Relaxed point defects in Zn3TeS2 (Cc)

Each is one defect in a periodic cell, named by the atoms that it adds and removes. Nearby atoms may have rearranged, and its site needn't be the most stable one. Unless it was free, the lattice is the bulk crystal's, which may come from another functional.

In in place of one Zn atom (InS16Te8Zn23, charge +1), loosely relaxed in r2SCAN:
48
Lattice="-5.7241 5.9734 6.4965 -5.7241 -5.9734 6.4965 8.0595 5.9734 6.4905" pbc="T T T"
Zn -1.129 -0.963 3.255
Zn -0.879 2.812 3.319
S -2.118 0.998 4.132
S 1.324 3.076 4.126
Zn -2.229 1.033 6.488
Zn -5.424 3.233 6.473
Zn 1.417 3.173 6.502
In -5.515 -1.157 6.689
Zn -2.038 4.785 6.686
Zn 4.86 4.775 6.691
S -3.161 -0.965 7.413
Te 0.209 1.043 7.366
S -3.264 2.928 7.373
S 3.62 2.921 7.363
S 0.183 4.988 7.352
Zn -3.176 2.834 9.749
Zn 3.75 2.772 9.726
Zn -0.036 5.01 9.704
Zn 0.278 8.801 9.743
Zn -3.398 -0.952 9.808
Zn 0.26 1.214 9.944
Zn -3.189 7.18 9.943
Zn 3.749 7.257 9.914
Zn -6.625 1.215 10.016
Te 2.503 4.973 10.444
Te -7.842 -1.016 10.598
Te -0.929 -1.016 10.612
S -4.393 1.014 10.621
S 2.494 1.004 10.608
S -7.863 3.085 10.632
S -0.967 3.076 10.613
Te -4.395 4.957 10.616
S -0.952 6.979 10.601
S 2.486 9.063 10.612
Zn -1.177 6.952 12.943
Zn 2.354 0.936 12.963
Zn -4.568 0.982 12.991
Zn -7.728 3.137 12.995
Zn -0.939 3.16 12.97
Zn -4.327 4.784 13.198
Te -2.095 1.021 13.846
Te -8.982 1.039 13.856
S 1.275 2.823 13.899
S -5.543 2.918 13.872
S -2.092 4.995 13.856
Te 1.282 7.16 13.897
S 1.356 10.959 13.87
Zn -2.247 5.021 16.219

In in place of one Zn atom (InS16Te8Zn23, charge -1), loosely relaxed in r2SCAN:
48
Lattice="-5.7241 5.9734 6.4965 -5.7241 -5.9734 6.4965 8.0595 5.9734 6.4905" pbc="T T T"
In -0.47 2.147 2.989
Zn -1.214 -0.969 3.33
S -2.424 0.769 4.348
S 1.692 3.172 4.412
Zn -5.547 3.188 6.517
Zn -5.507 -1.161 6.616
Zn -2.421 0.925 6.631
Zn -2.066 4.756 6.599
Zn 1.495 3.222 6.683
Zn 4.824 4.812 6.734
Te 0.125 1.085 7.357
S -3.348 2.939 7.376
S 0.14 5.011 7.374
S 7.048 5.017 7.406
S -3.333 -1.063 7.484
S 3.695 2.912 7.467
Zn -3.29 2.841 9.723
Zn -0.034 4.983 9.723
Zn -3.347 -0.908 9.842
Zn 3.788 2.8 9.818
Zn 0.25 8.83 9.777
Zn 0.335 1.258 9.931
Zn 3.585 7.176 9.943
Zn -6.694 1.058 10.001
Zn -3.143 7.207 10.007
Te -7.736 -1.269 10.519
S -1.075 3.054 10.499
Te 2.436 4.919 10.519
Te -0.866 -0.931 10.648
S -4.437 1.012 10.642
S 2.565 0.957 10.567
Te -4.432 4.976 10.645
S -0.909 6.966 10.63
S 2.444 9.068 10.629
S -7.823 2.992 10.69
Zn -1.005 3.217 12.832
Zn 2.291 1.006 12.924
Zn -4.589 0.992 13.006
Zn -1.117 6.954 12.991
Zn -7.791 3.128 13.057
Zn -4.385 4.827 13.23
S 1.192 2.994 13.412
Te -2.12 1.086 13.844
S -2.141 5.006 13.843
Te -9.008 0.989 13.874
S -5.578 2.933 13.903
Te 1.341 7.004 13.877
Zn -2.146 4.963 16.226

In in place of one Zn atom (InS16Te8Zn23, atomic moments summing to 0.6 μB), loosely relaxed in r2SCAN:
48
Lattice="-5.7241 5.9734 6.4965 -5.7241 -5.9734 6.4965 8.0595 5.9734 6.4905" pbc="T T T"
In -0.71 2.512 3.162
Zn -1.176 -1.017 3.283
S -2.331 0.798 4.261
S 1.584 3.148 4.312
Zn -5.521 3.175 6.512
Zn -5.488 -1.16 6.639
Zn -2.358 0.937 6.59
Zn 1.472 3.196 6.636
Zn -2.066 4.761 6.701
Zn 4.838 4.779 6.729
Te 0.152 1.057 7.347
S -3.299 -1.041 7.435
S -3.324 2.917 7.378
S 3.666 2.897 7.439
S 0.158 4.995 7.374
S 7.063 5 7.393
Zn -3.242 2.836 9.736
Zn -0.022 4.982 9.729
Zn -3.347 -0.898 9.79
Zn 3.756 2.792 9.795
Zn 0.258 8.804 9.759
Zn 0.286 1.231 9.928
Zn 3.595 7.153 9.941
Zn -6.646 1.129 9.957
Zn -3.15 7.185 9.987
Te -7.807 -1.14 10.595
Te -0.89 -0.977 10.641
S -4.421 1.01 10.637
S 2.518 0.961 10.577
S -1.037 3.053 10.554
Te 2.443 4.91 10.554
Te -4.427 4.974 10.628
S -0.927 6.959 10.624
S 2.454 9.043 10.627
S -7.84 3.002 10.662
Zn 2.307 0.971 12.929
Zn -0.97 3.186 12.894
Zn -4.576 0.981 13.005
Zn -7.772 3.131 13.032
Zn -1.123 6.94 12.986
Zn -4.368 4.794 13.212
S 1.25 2.956 13.573
Te -9.021 1.017 13.887
Te -2.105 1.047 13.852
S -5.571 2.915 13.888
S -2.129 4.988 13.851
Te 1.344 6.998 13.861
Zn -2.229 4.965 16.215

Cl in place of one S atom (ClS15Te8Zn24, charge -1), loosely relaxed in r2SCAN:
48
Lattice="-5.7241 5.9734 6.4965 -5.7241 -5.9734 6.4965 8.0595 5.9734 6.4905" pbc="T T T"
Zn -1.196 2.674 2.941
Zn -1.138 -1.004 3.191
Cl 1.075 2.722 3.444
S -2.189 0.92 4.057
Zn -1.999 -2.725 6.493
Zn -2.222 0.915 6.457
Zn -5.456 3.128 6.491
Zn 1.655 3.565 6.527
Zn 4.929 4.781 6.625
Zn -5.332 -1.19 6.698
Zn -2.024 4.714 6.677
Te 0.306 1.268 7.188
S -3.26 2.865 7.336
S -3.16 -0.975 7.366
S 3.792 2.939 7.504
S 0.068 5.119 7.552
Zn -3.2 2.733 9.705
Zn -3.122 6.925 9.725
Zn 0.293 1.244 9.79
Zn 3.789 2.803 9.812
Zn -0.077 5.064 9.85
Zn 0.234 8.851 9.772
Zn -6.639 1.151 9.93
Zn 3.63 7.11 9.916
Te -0.962 -0.937 10.526
Te -7.793 -1.132 10.562
S 2.504 0.971 10.55
S -7.801 3.044 10.622
S -1.011 3.046 10.568
Te -4.407 4.872 10.589
Te 2.442 4.906 10.603
S 2.467 9.018 10.605
S -4.466 1.032 10.688
S -1.02 7.054 10.678
Zn -3.544 -1.095 11.164
Zn 2.347 0.97 12.907
Zn -0.934 3.149 12.913
Zn -4.642 1.042 13.058
Zn -1.108 6.977 13.051
Zn -4.329 4.914 13.207
S 1.296 2.925 13.648
Te -8.94 1.013 13.674
Te -2.106 1.021 13.83
Te 1.395 6.962 13.838
S 1.421 10.958 13.826
S -5.534 3.027 13.906
S -2.084 4.987 13.855
Zn -2.224 4.97 16.229

Cl in place of one S atom (ClS15Te8Zn24, atomic moments summing to 0.6 μB), loosely relaxed in r2SCAN:
48
Lattice="-5.7241 5.9734 6.4965 -5.7241 -5.9734 6.4965 8.0595 5.9734 6.4905" pbc="T T T"
Zn -1.142 -0.97 3.177
Zn -0.922 2.79 3.222
S -2.158 0.991 4.023
S 1.239 2.97 4.195
Zn -2.05 1.224 6.302
Zn -5.452 3.181 6.456
Zn 1.46 3.188 6.551
Zn 4.847 4.78 6.599
Zn -2.019 4.815 6.71
Cl -2.83 -0.948 7.007
Zn -5.453 -1.194 7.16
S -3.247 2.918 7.349
Te 0.271 1.04 7.378
S 3.646 2.934 7.386
S 0.203 4.978 7.419
Zn -3.936 -1.008 9.613
Zn -3.165 2.802 9.741
Zn 3.636 2.847 9.76
Zn 0.083 4.987 9.813
Zn 0.223 8.846 9.776
Zn -6.662 1.227 9.92
Zn -3.177 7.178 9.94
Zn 0.183 1.111 9.976
Zn 3.609 7.108 9.971
Te -1.193 -1.048 10.505
S -7.885 3.078 10.537
Te -7.836 -1.023 10.604
S -4.46 1.046 10.644
S 2.45 0.972 10.595
S -0.976 3.04 10.622
Te -4.406 4.94 10.562
S -0.959 6.969 10.615
S 2.457 9.053 10.587
Te 2.5 4.909 10.83
Zn -7.543 2.971 12.82
Zn 2.334 0.975 12.946
Zn -4.526 0.941 13.007
Zn -0.901 3.125 12.994
Zn -1.123 6.959 12.976
Zn -4.286 4.77 13.151
Te -8.979 1.081 13.845
S -2.072 4.981 13.85
Te 1.348 7.064 13.849
S 1.357 10.955 13.793
Te -2.092 0.99 13.882
S -5.475 2.898 13.87
S 1.294 2.855 13.863
Zn -2.246 5.008 16.221

Cl in place of one S atom (ClS31Te16Zn48, charge +1), relaxed in r2SCAN:
96
Lattice="4.5564 0 -12.9901 -13.7836 0 0.006 -6.8918 11.9468 0.003" pbc="T T T"
Zn -5.511 3.171 -12.981
Zn -8.997 9.142 -12.977
Zn -2.091 9.132 -12.983
Zn -9 4.794 -12.79
Zn -2.101 4.778 -12.779
Zn -12.445 10.747 -12.782
Zn -5.557 10.745 -12.786
S -10.246 2.902 -12.175
Te 0.114 1.031 -12.121
Te -6.777 1.054 -12.137
S -3.327 2.904 -12.103
S -6.772 4.986 -12.118
S 0.121 4.987 -12.106
Te -10.225 7.008 -12.119
Te -3.325 7.003 -12.114
S -13.676 8.883 -12.099
S -6.792 8.881 -12.104
S -10.228 10.96 -12.106
S -3.329 10.954 -12.121
Zn -10.5 2.796 -9.902
Zn -6.811 5.154 -9.801
Zn -3.495 10.947 -9.776
Zn -3.213 2.808 -9.742
Zn -0.041 5.013 -9.748
Zn -13.57 8.783 -9.733
Zn -6.674 8.793 -9.739
Zn -10.367 10.955 -9.748
Zn -6.601 1.048 -9.592
Zn -10.133 7.199 -9.557
Zn 0.152 1.188 -9.54
Zn -3.233 7.176 -9.539
S 2.396 0.952 -8.871
S -1.025 3.078 -8.857
Te -4.436 4.934 -8.852
S -7.914 6.969 -8.854
S -1.013 6.97 -8.863
S -11.375 9.039 -8.85
S -4.475 9.032 -8.858
Te -7.917 10.903 -8.86
S -4.433 0.984 -8.847
Cl -7.871 3.08 -8.832
Te -11.345 4.962 -8.846
Te -14.826 10.91 -8.85
Zn -11.535 0.987 -6.49
Zn -4.592 0.951 -6.479
Zn -0.931 3.174 -6.481
Zn -14.948 6.959 -6.494
Zn -8.049 6.98 -6.481
Zn -11.256 9.134 -6.475
Zn -4.354 9.141 -6.485
Zn -11.283 4.766 -6.254
Zn -4.371 4.796 -6.264
Zn -14.7 10.74 -6.27
Zn -7.818 10.753 -6.279
Zn -7.783 3.179 -6.181
Te -9.06 1.02 -5.636
Te -2.14 1.035 -5.621
S -12.515 2.909 -5.598
S -5.566 2.904 -5.582
S -9.05 5.015 -5.597
S -2.146 5 -5.614
Te -12.487 7.003 -5.616
Te -5.592 7.014 -5.618
S -15.942 8.888 -5.6
S -9.057 8.894 -5.602
S -12.486 10.955 -5.607
S -5.589 10.959 -5.625
Zn -2.305 5.016 -3.251
Zn -5.756 10.972 -3.261
Zn -12.404 2.809 -3.222
Zn -5.502 2.809 -3.198
Zn -9.213 5.02 -3.217
Zn -15.85 8.786 -3.223
Zn -8.951 8.793 -3.227
Zn -12.654 10.979 -3.239
Zn -8.969 1.201 -3.035
Zn -2.072 1.197 -3.039
Zn -12.412 7.185 -3.033
Zn -5.52 7.177 -3.031
S -6.747 0.991 -2.369
S 0.154 0.983 -2.378
S -10.197 3.071 -2.358
S -3.297 3.074 -2.377
Te -13.623 4.948 -2.38
Te -6.742 4.946 -2.37
S -10.189 6.978 -2.362
S -3.297 6.967 -2.366
S -13.648 9.046 -2.358
S -6.749 9.046 -2.362
Te -17.079 10.924 -2.371
Te -10.187 10.921 -2.374
Zn -13.795 0.944 -0.028
Zn -6.906 0.964 -0.009
Zn -3.247 3.166 -0.028
Zn -17.25 6.946 -0.002
Zn -10.339 6.963 -0.009

I in place of one Te atom (IS16Te7Zn24, charge -1), loosely relaxed in r2SCAN:
48
Lattice="-5.7241 5.9734 6.4965 -5.7241 -5.9734 6.4965 8.0595 5.9734 6.4905" pbc="T T T"
Zn -1.203 -0.913 3.228
Zn -0.851 2.82 3.401
S -2.162 1.012 4.178
S 1.356 3.051 4.2
Zn -5.551 3.236 6.433
Zn -1.957 -2.69 6.48
Zn -2.205 0.987 6.545
Zn 1.408 3.087 6.573
Zn -5.49 -1.189 6.73
Zn -1.992 4.685 6.677
Zn 4.806 4.716 6.683
S 3.628 2.84 7.346
S -3.347 2.932 7.312
S 0.198 4.993 7.329
S -3.253 -0.975 7.387
S 7.028 5.016 7.37
S -6.578 -2.98 7.613
Te 0.204 1.015 7.552
Zn 3.754 2.742 9.708
Zn -3.296 2.893 9.665
Zn 0.015 5.011 9.69
Zn 0.282 8.809 9.719
Zn -3.428 -0.98 9.761
Zn -6.642 1.215 9.939
Zn 3.657 7.128 9.973
Zn -3.141 7.175 10.057
Zn 0.296 1.277 10.421
S -1.143 3.177 10.419
S 2.721 0.89 10.481
Te -0.981 -1.061 10.593
Te -7.824 -1.008 10.642
S -4.407 1.018 10.577
S -7.837 3.094 10.642
Te 2.471 4.863 10.615
Te -4.476 5.008 10.606
S -0.911 6.975 10.595
S 2.482 9.05 10.561
Zn 1.253 1.12 12.643
Zn -0.65 2.841 12.76
Zn -4.553 0.977 12.942
Zn -1.11 6.848 12.989
Zn -4.276 4.835 13.211
S -1.994 4.806 13.717
S -5.533 2.919 13.832
Te 1.36 7.04 13.838
Te -2.144 0.975 13.885
I -9.019 1.067 13.855
Zn -2.165 4.957 16.051

I in place of one Te atom (IS16Te7Zn24, atomic moments summing to 0.5 μB), loosely relaxed in r2SCAN:
48
Lattice="-5.7241 5.9734 6.4965 -5.7241 -5.9734 6.4965 8.0595 5.9734 6.4905" pbc="T T T"
Zn -1.162 -0.948 3.259
Zn -0.883 2.81 3.297
S -2.141 1.003 4.137
S 1.324 3.055 4.13
Zn -1.964 -2.705 6.494
Zn -2.268 0.97 6.499
Zn 1.406 3.139 6.513
Zn -5.505 3.182 6.482
Zn -5.505 -1.19 6.705
Zn -1.985 4.665 6.662
Zn 4.832 4.734 6.683
S 3.607 2.887 7.346
S -3.273 -0.992 7.376
Te 0.168 1.031 7.435
S -3.299 2.91 7.366
S 0.188 4.986 7.36
S 7.05 4.961 7.393
Zn -3.422 -0.973 9.744
Zn -3.18 2.831 9.74
Zn 3.76 2.802 9.715
Zn 0.034 4.983 9.733
Zn 0.284 8.795 9.74
Zn -6.627 1.214 9.94
Zn 3.686 7.162 9.942
Zn 0.308 1.198 10.096
Zn -3.15 7.171 10.061
S 2.625 0.97 10.54
Te -0.974 -1.056 10.591
Te -7.836 -1.016 10.622
S -4.398 1.002 10.597
S -1.001 3.086 10.587
Te 2.498 4.917 10.606
Te -4.414 4.959 10.604
S -0.921 6.961 10.605
S 2.486 9.045 10.601
S -7.838 3.073 10.654
Zn 1.434 0.993 12.631
Zn -4.55 0.969 12.96
Zn -0.824 3.117 12.97
Zn -1.114 6.924 12.986
Zn -4.328 4.8 13.202
I -9.035 1.05 13.846
S -2.081 4.941 13.811
Te 1.347 7.019 13.847
Te -2.101 1.012 13.85
S -5.545 2.902 13.854
S 1.359 2.949 13.937
Zn -2.215 4.979 16.166

I in place of one Te atom (IS32Te15Zn48, charge +1), relaxed in r2SCAN:
96
Lattice="4.5564 0 -12.9901 -13.7836 0 0.006 -6.8918 11.9468 0.003" pbc="T T T"
Zn 1.336 3.164 -12.982
Zn -8.966 9.129 -12.978
Zn -12.335 10.547 -12.855
Zn -9 4.78 -12.792
Zn -2.095 4.778 -12.787
Zn -5.558 10.742 -12.786
I -6.772 1.034 -12.122
Te 0.125 1.025 -12.117
S -10.229 2.907 -12.094
S -3.339 2.895 -12.102
S -6.775 4.99 -12.101
S 0.122 4.985 -12.104
Te -10.211 7.005 -12.113
Te -3.322 6.996 -12.11
S -13.692 8.864 -12.086
S -6.778 8.877 -12.093
S -3.318 10.949 -12.102
S -10.209 10.961 -12.094
Zn -10.143 2.804 -9.711
Zn -3.22 2.828 -9.715
Zn -6.9 5.016 -9.724
Zn -0.03 5.006 -9.737
Zn -13.547 8.768 -9.705
Zn -6.677 8.779 -9.718
Zn -10.362 10.951 -9.721
Zn -3.501 10.991 -9.726
Zn 0.199 1.203 -9.533
Zn -10.127 7.167 -9.53
Zn -3.235 7.181 -9.53
Zn -6.686 1.193 -9.354
S -4.45 0.988 -8.865
S 2.418 0.993 -8.851
S -7.92 3.072 -8.86
S -1.023 3.073 -8.853
Te -11.35 4.941 -8.86
Te -4.445 4.947 -8.863
S -7.907 6.958 -8.855
S -1.014 6.967 -8.856
S -4.47 9.048 -8.855
Te -14.801 10.907 -8.876
Te -7.901 10.913 -8.863
S -11.359 9.031 -8.844
Zn -11.521 0.966 -6.479
Zn -4.599 0.969 -6.479
Zn -7.811 3.165 -6.461
Zn -0.919 3.171 -6.477
Zn -14.958 6.945 -6.483
Zn -8.065 6.943 -6.488
Zn -11.257 9.131 -6.467
Zn -4.371 9.133 -6.477
Zn -11.269 4.774 -6.277
Zn -4.377 4.773 -6.279
Zn -14.714 10.746 -6.275
Zn -7.826 10.737 -6.281
Te -9.044 1.025 -5.618
Te -2.137 1.028 -5.622
S -12.502 2.906 -5.596
S -5.607 2.9 -5.608
S -9.045 4.982 -5.608
S -2.155 4.987 -5.614
Te -12.49 7.002 -5.614
Te -5.597 7 -5.617
S -15.951 8.885 -5.599
S -9.059 8.874 -5.602
S -12.491 10.958 -5.617
S -5.603 10.953 -5.606
Zn -2.317 5.008 -3.256
Zn -12.641 10.974 -3.256
Zn -5.774 10.954 -3.255
Zn -12.411 2.837 -3.23
Zn -5.495 2.809 -3.234
Zn -9.189 5.011 -3.25
Zn -15.836 8.78 -3.231
Zn -8.968 8.78 -3.234
Zn -8.944 1.206 -3.043
Zn -2.083 1.203 -3.049
Zn -12.409 7.179 -3.037
Zn -5.516 7.17 -3.04
S -6.732 0.987 -2.374
S 0.159 0.988 -2.367
S -3.298 3.073 -2.359
Te -6.731 4.937 -2.373
Te -13.636 4.953 -2.37
S -10.188 6.957 -2.362
S -3.293 6.969 -2.367
S -13.639 9.048 -2.356
S -6.76 9.033 -2.366
Te -17.082 10.933 -2.379
Te -10.181 10.918 -2.371
S -10.196 3.063 -2.349
Zn -13.988 0.965 -0.068
Zn -6.883 0.969 -0.027
Zn -10.002 3.328 -0.035
Zn -17.233 6.928 -0.004
Zn -10.339 6.96 -0.007
Zn -6.667 9.115 -0.009

Al in place of one Zn atom (AlS16Te8Zn23, charge +1), loosely relaxed in r2SCAN:
48
Lattice="-5.7241 5.9734 6.4965 -5.7241 -5.9734 6.4965 8.0595 5.9734 6.4905" pbc="T T T"
Zn -1.133 -0.947 3.309
Zn -0.879 2.802 3.306
S 1.314 3.059 4.147
S -2.121 1.002 4.153
Al -5.703 -4.998 6.522
Zn -2.258 0.966 6.525
Zn -5.448 3.129 6.499
Zn 1.42 3.164 6.529
Zn -5.473 -1.174 6.707
Zn -2.023 4.728 6.695
Zn 4.83 4.784 6.719
S -3.257 -0.993 7.394
Te 0.206 1.024 7.389
S -3.267 2.9 7.392
S 3.631 2.907 7.406
S 0.182 4.98 7.387
S 7.122 5.032 7.357
Zn -3.423 -0.973 9.763
Zn -3.181 2.811 9.767
Zn 3.737 2.838 9.773
Zn 0.022 5.006 9.756
Zn 0.271 8.78 9.758
Zn -6.606 1.216 9.964
Zn 0.22 1.196 9.973
Zn -3.191 7.17 9.991
Zn 3.71 7.172 9.977
Te -7.826 -1.019 10.612
Te -0.952 -1.039 10.635
S -4.39 0.992 10.638
S -7.85 3.072 10.635
S -0.974 3.072 10.638
Te -4.396 4.948 10.633
Te 2.49 4.941 10.624
S -0.959 6.967 10.625
S 2.477 9.039 10.631
S 2.479 0.991 10.716
Zn -4.565 0.969 13.003
Zn -0.919 3.144 12.994
Zn -7.737 3.2 13.003
Zn -1.122 6.942 12.991
Zn -4.32 4.763 13.219
Te -8.979 1.031 13.859
Te -2.096 1.026 13.893
S -5.558 2.902 13.885
S 1.365 2.856 13.859
S -2.088 4.979 13.892
Te 1.342 7.008 13.871
Zn -2.224 4.97 16.253

Al in place of one Zn atom (AlS16Te8Zn23, charge -1), relaxed in r2SCAN:
48
Lattice="-5.7241 5.9734 6.4965 -5.7241 -5.9734 6.4965 8.0595 5.9734 6.4905" pbc="T T T"
Zn -1.222 -1.018 3.406
Zn -0.615 2.364 3.395
S 1.492 3.04 4.316
S -2.242 0.876 4.368
Zn -5.508 3.244 6.492
Zn -5.497 -1.149 6.579
Zn 1.476 3.172 6.631
Zn -2.047 4.73 6.564
Zn -2.375 0.909 6.667
Zn 4.837 4.848 6.734
S 0.157 5.005 7.341
Te 0.153 1.05 7.405
S -3.326 2.935 7.362
S 3.688 2.944 7.408
S -3.341 -1.065 7.483
S 7.046 5.053 7.5
Al -5.969 -4.656 7.766
Zn -3.241 2.845 9.713
Zn 0.043 4.988 9.709
Zn 3.738 2.765 9.78
Zn 0.288 8.832 9.776
Zn -3.409 -0.986 9.854
Zn -6.649 1.075 9.973
Zn 0.439 1.23 10
Zn -3.103 7.161 9.955
Zn 3.719 7.252 9.956
S -1.032 3.052 10.444
Te -7.706 -1.276 10.468
S 2.647 0.928 10.546
Te 2.538 5.008 10.468
Te -0.904 -0.961 10.646
S -4.403 1.003 10.638
Te -4.424 4.966 10.646
S -0.883 6.967 10.616
S 2.49 9.104 10.614
S -7.841 2.959 10.701
Zn -0.97 3.216 12.793
S 1.291 2.915 12.933
Zn -4.566 0.997 13.007
Zn -1.105 6.979 12.971
Zn -7.808 3.129 13.064
Zn -4.365 4.819 13.225
Te -9.048 0.974 13.843
Te -2.082 1.127 13.847
S -2.099 5.001 13.774
Te 1.367 7.037 13.848
S -5.581 2.926 13.894
Zn -2.149 5.026 16.147

Al in place of one Zn atom (AlS16Te8Zn23, atomic moments summing to 0.4 μB), loosely relaxed in r2SCAN:
48
Lattice="-5.7241 5.9734 6.4965 -5.7241 -5.9734 6.4965 8.0595 5.9734 6.4905" pbc="T T T"
Al -0.701 2.512 3.132
Zn -1.139 -0.966 3.256
S -2.196 0.976 4.163
S 1.369 3.108 4.222
Zn -2.341 0.956 6.543
Zn -5.507 3.164 6.509
Zn 1.444 3.196 6.594
Zn -5.508 -1.186 6.689
Zn -2.04 4.74 6.673
Zn 4.832 4.775 6.729
S -3.289 -1.025 7.399
Te 0.162 1.044 7.363
S -3.31 2.911 7.376
S 3.634 2.903 7.422
S 0.164 4.994 7.389
S 7.062 4.985 7.377
Zn -3.21 2.812 9.744
Zn -3.403 -0.938 9.77
Zn 3.743 2.802 9.788
Zn -0.011 5.004 9.753
Zn 0.248 8.8 9.758
Zn -3.211 7.177 9.943
Zn -6.654 1.147 9.961
Zn 0.283 1.196 9.952
Zn 3.633 7.169 9.963
Te -7.745 -1.214 10.542
Te -0.947 -1.009 10.641
S -4.426 0.996 10.634
S 2.521 0.969 10.624
S -7.842 3.045 10.643
S -1.002 3.051 10.579
Te -4.407 4.947 10.629
Te 2.466 4.924 10.599
S -0.977 6.975 10.62
S 2.448 9.046 10.628
Zn -0.949 3.187 12.928
Zn -4.574 0.977 13.004
Zn 2.31 0.979 13
Zn -7.767 3.137 13.015
Zn -1.131 6.95 12.984
Zn -4.353 4.784 13.219
Te -8.993 1.001 13.844
S 1.248 2.939 13.785
Te -2.108 1.036 13.863
S -5.57 2.912 13.886
S -2.12 4.995 13.868
Te 1.335 6.998 13.862
Zn -2.22 4.97 16.235

Br in place of one S atom (BrS15Te8Zn24, charge -1), relaxed in r2SCAN:
48
Lattice="-5.7241 5.9734 6.4965 -5.7241 -5.9734 6.4965 8.0595 5.9734 6.4905" pbc="T T T"
Zn -1.139 -1.002 3.185
Br 1.11 2.826 3.433
S -2.201 0.915 4.044
Zn -2.194 0.93 6.44
Zn -1.994 -2.731 6.487
Zn -5.454 3.122 6.486
Zn 1.693 3.605 6.583
Zn 4.932 4.78 6.63
Zn -5.32 -1.195 6.7
Zn -2.038 4.699 6.667
Te 0.322 1.289 7.191
S -3.14 -0.961 7.335
S -3.263 2.855 7.336
S 3.818 2.924 7.517
S 0.044 5.119 7.557
Zn -7.019 -3.282 9.406
Zn -3.215 2.736 9.706
Zn -3.071 6.878 9.707
Zn 0.286 1.24 9.787
Zn 3.797 2.795 9.823
Zn 0.243 8.836 9.768
Zn -6.637 1.147 9.93
Zn -0.072 5.043 9.852
Zn 3.615 7.1 9.923
Te -0.946 -0.949 10.528
Te -7.831 -1.116 10.559
S 2.493 0.98 10.56
S -7.793 3.042 10.621
S -1.024 3.036 10.554
Te -4.413 4.872 10.6
Te 2.44 4.89 10.605
S 2.469 9.019 10.602
S -4.468 1.032 10.694
S -0.992 7.036 10.686
Zn -3.5 -1.05 11.227
Zn 2.338 0.974 12.919
Zn -0.963 3.143 12.891
Zn -4.642 1.031 13.065
Zn -1.099 6.957 13.06
Zn -4.349 4.915 13.22
S 1.268 2.93 13.624
Te -8.933 1 13.655
Te -2.105 1.018 13.836
S -2.098 4.979 13.849
Te 1.406 6.952 13.839
S 1.426 10.952 13.825
S -5.536 3.018 13.907
Zn -2.251 4.988 16.223

Br in place of one S atom (BrS15Te8Zn24, atomic moments summing to 0.6 μB), relaxed in r2SCAN:
48
Lattice="-5.7241 5.9734 6.4965 -5.7241 -5.9734 6.4965 8.0595 5.9734 6.4905" pbc="T T T"
Zn -1.129 -0.969 3.19
Zn -0.921 2.796 3.216
S -2.15 0.997 4.023
S 1.241 2.958 4.2
Zn -1.992 1.294 6.288
Zn -5.441 3.187 6.456
Zn 1.469 3.193 6.555
Zn 4.893 4.768 6.587
Zn -2.021 4.821 6.709
Zn -5.554 -1.197 7.121
Br -2.863 -0.942 7.103
S -3.24 2.931 7.345
Te 0.297 1.046 7.399
S 3.654 2.945 7.387
S 0.2 4.978 7.408
Zn -4.133 -1.011 9.579
Zn -3.148 2.802 9.731
Zn 3.636 2.85 9.76
Zn 0.068 4.984 9.798
Zn 0.225 8.858 9.785
Zn -6.661 1.235 9.908
Zn -3.161 7.182 9.939
Zn 0.184 1.09 10.006
Zn 3.615 7.11 9.972
Te -1.189 -1.054 10.528
S -7.882 3.08 10.538
Te -7.834 -1.017 10.601
S 2.463 0.974 10.597
S -4.458 1.055 10.636
S -0.973 3.036 10.621
Te -4.393 4.939 10.562
S -0.951 6.969 10.614
S 2.466 9.051 10.593
Te 2.476 4.916 10.818
Zn -7.497 2.908 12.807
Zn 2.34 0.974 12.942
Zn -4.51 0.928 13.001
Zn -0.916 3.112 12.988
Zn -1.134 6.965 12.971
Zn -4.28 4.771 13.152
Te -8.978 1.074 13.847
S -2.064 4.98 13.849
Te 1.334 7.083 13.836
S 1.384 10.958 13.811
Te -2.082 0.969 13.883
S 1.272 2.832 13.856
S -5.447 2.886 13.873
Zn -2.246 5.006 16.22
